Relaxed structures: R3m BaTiO3(11-20) on F-43m InSb(110)

4 cells of BaTiO3(11-20) on 3 of InSb(110), with [1-10-1] along [1-1-2]; the film is strained by +0.0% and −0.3% in the plane and +0.5% along its normal. The learned potential PET-MAD placed the film on the substrate, for up to three pairs of terminations. DFT then relaxed up to 6 Å on each side of the interface, with the rest of the substrate held and the rest of the film rigid, and the same atoms of each slab alone.

The strained slab of R3m BaTiO3(11-20) alone (28 Ba, 84 O and 28 Ti atoms), relaxed in r2SCAN+rVV10:
140
Lattice="4.6157 6.5275 0 -9.2313 6.5275 0 0 0 33.6" pbc="T T F"
O -2.307 4.056 7.134
O -6.923 7.32 7.134
O 0.001 7.32 7.134
O -4.615 10.584 7.134
Ba -2.292 6.483 8.178
Ba -6.907 9.747 8.178
Ba 0.016 9.746 8.178
Ba -4.599 13.01 8.178
O 0.138 4.783 8.303
O -4.478 8.047 8.302
O 2.445 8.047 8.303
O -2.17 11.311 8.302
Ti -1.32 3.348 8.374
Ti -5.935 6.612 8.374
Ti 0.988 6.612 8.374
Ti -3.627 9.876 8.374
O 0.15 2.329 9.638
O -4.465 5.594 9.638
O 2.458 5.593 9.637
O -2.158 8.857 9.638
O -2.219 4.005 9.797
O -6.835 7.269 9.797
O 0.088 7.269 9.797
O -4.527 10.532 9.797
Ti 1.046 1.59 11.105
O -4.545 3.239 11.104
Ba 0.001 4.843 11.148
Ti -3.57 4.854 11.105
Ti 3.354 4.854 11.105
O -9.161 6.503 11.104
O -2.237 6.503 11.104
Ba -4.615 8.108 11.148
Ti -1.262 8.117 11.105
Ba 2.308 8.107 11.148
O -6.853 9.767 11.104
Ba -2.307 11.371 11.148
O 0.059 2.4 12.492
O -4.557 5.663 12.492
O 2.367 5.663 12.492
O -2.249 8.927 12.492
O -2.241 4.026 12.581
O -6.857 7.29 12.581
O 0.067 7.29 12.581
O -4.549 10.554 12.581
O -2.239 1.623 13.959
Ti -1.263 3.21 13.957
O -6.854 4.887 13.959
O 0.069 4.887 13.959
Ti -5.878 6.474 13.957
Ba -2.328 6.48 13.957
Ti 1.045 6.474 13.957
O -4.546 8.151 13.959
Ba -6.944 9.744 13.957
Ti -3.571 9.737 13.957
Ba -0.02 9.744 13.957
Ba -4.636 13.007 13.957
O 0.087 2.388 15.396
O -2.219 4.018 15.364
O -4.528 5.651 15.396
O 2.395 5.651 15.396
O -6.834 7.282 15.364
O 0.089 7.282 15.364
O -2.22 8.915 15.396
O -4.526 10.546 15.364
Ti 1.045 1.578 16.797
O -4.546 3.255 16.799
Ti -3.571 4.842 16.797
Ba -0.02 4.848 16.797
Ti 3.353 4.842 16.797
O -9.162 6.519 16.799
O -2.239 6.519 16.799
Ba -4.636 8.112 16.797
Ti -1.263 8.105 16.797
Ba 2.288 8.112 16.797
O -6.854 9.783 16.799
Ba -2.328 11.376 16.797
O 0.089 2.386 18.204
O -2.22 4.019 18.236
O -4.526 5.65 18.204
O 2.397 5.65 18.204
O -6.836 7.283 18.236
O 0.087 7.283 18.236
O -2.219 8.914 18.204
O -4.528 10.547 18.236
O -2.239 1.623 19.639
Ti -1.263 3.21 19.637
O -6.854 4.887 19.639
O 0.069 4.887 19.639
Ti -5.878 6.474 19.637
Ba -2.328 6.48 19.637
Ti 1.045 6.474 19.637
O -4.546 8.151 19.639
Ba -6.944 9.744 19.637
Ti -3.571 9.737 19.637
Ba -0.02 9.744 19.637
Ba -4.636 13.007 19.637
O -2.219 4.018 21.044
O -6.834 7.282 21.044
O 0.089 7.282 21.044
O -4.526 10.546 21.044
O 0.087 2.388 21.076
O -4.528 5.651 21.076
O 2.395 5.651 21.076
O -2.22 8.915 21.076
Ba 0.004 4.844 22.444
Ba -4.612 8.108 22.444
Ba 2.312 8.108 22.444
Ba -2.304 11.371 22.444
Ti 1.05 1.585 22.496
O -4.536 3.244 22.491
Ti -3.566 4.849 22.496
Ti 3.358 4.849 22.496
O -9.152 6.508 22.491
O -2.229 6.508 22.491
Ti -1.258 8.113 22.496
O -6.844 9.771 22.491
O -2.219 4.011 23.809
O -6.834 7.274 23.809
O 0.089 7.274 23.809
O -4.527 10.538 23.809
O 0.155 2.335 23.954
O -4.461 5.598 23.954
O 2.462 5.598 23.954
O -2.153 8.862 23.954
Ti -1.315 3.343 25.22
Ti -5.931 6.607 25.22
Ti 0.993 6.607 25.22
Ti -3.623 9.871 25.22
O 0.151 4.788 25.3
O -4.465 8.052 25.3
O 2.459 8.052 25.3
O -2.157 11.315 25.3
Ba -2.286 6.484 25.441
Ba -6.902 9.748 25.441
Ba 0.021 9.748 25.441
Ba -4.594 13.012 25.441
O -2.287 4.049 26.477
O -6.902 7.313 26.477
O 0.021 7.313 26.477
O -4.595 10.576 26.477
